Relaxed surfaces of Ni3Ga (Pm-3m)

Miller indices refer to the conventional cell with roughly a = 3.5 Å. A slab's termination, or an adsorbate's site, needn't be the most stable one. Unless it was free, the lattice is the bulk crystal's, which may come from another functional.

A (221) slab (9 Ga and 27 Ni atoms, net moment 10.2 μB), relaxed in r2SCAN with the first 16 atoms held:
36
Lattice="5.0051 0 0 2.5025 7.5076 0 0 0 24.0075" pbc="T T F"
Ga 2.503 5.839 9.939
Ni 5.005 5.839 9.939
Ni 1.251 3.754 10.529
Ni 3.754 3.754 10.529
Ni 2.503 1.668 11.119
Ga 5.005 1.668 11.119
Ni 3.754 7.09 11.709
Ni 6.256 7.09 11.709
Ni 2.503 5.005 12.299
Ga 5.005 5.005 12.299
Ni 1.251 2.92 12.889
Ni 3.754 2.92 12.889
Ga 2.503 0.834 13.478
Ni 5.005 0.834 13.478
Ni 3.754 6.256 14.068
Ni 6.256 6.256 14.068
Ni 1.256 1.157 7.153
Ni 3.749 1.157 7.153
Ga 5.005 6.581 7.48
Ni 2.503 6.666 7.634
Ni 3.765 4.613 8.215
Ni 6.245 4.613 8.215
Ni 5.005 2.523 8.737
Ga 2.503 2.57 8.704
Ni 1.269 0.416 9.37
Ni 3.736 0.416 9.37
Ga 2.503 4.141 14.612
Ni 5.005 4.159 14.625
Ni 1.237 2.045 15.287
Ni 3.768 2.045 15.287
Ni 5.005 7.479 15.806
Ga 2.503 7.505 15.932
Ni 3.758 5.409 16.34
Ni 6.252 5.409 16.34
Ni 2.503 3.358 16.904
Ga 5.005 3.382 16.967
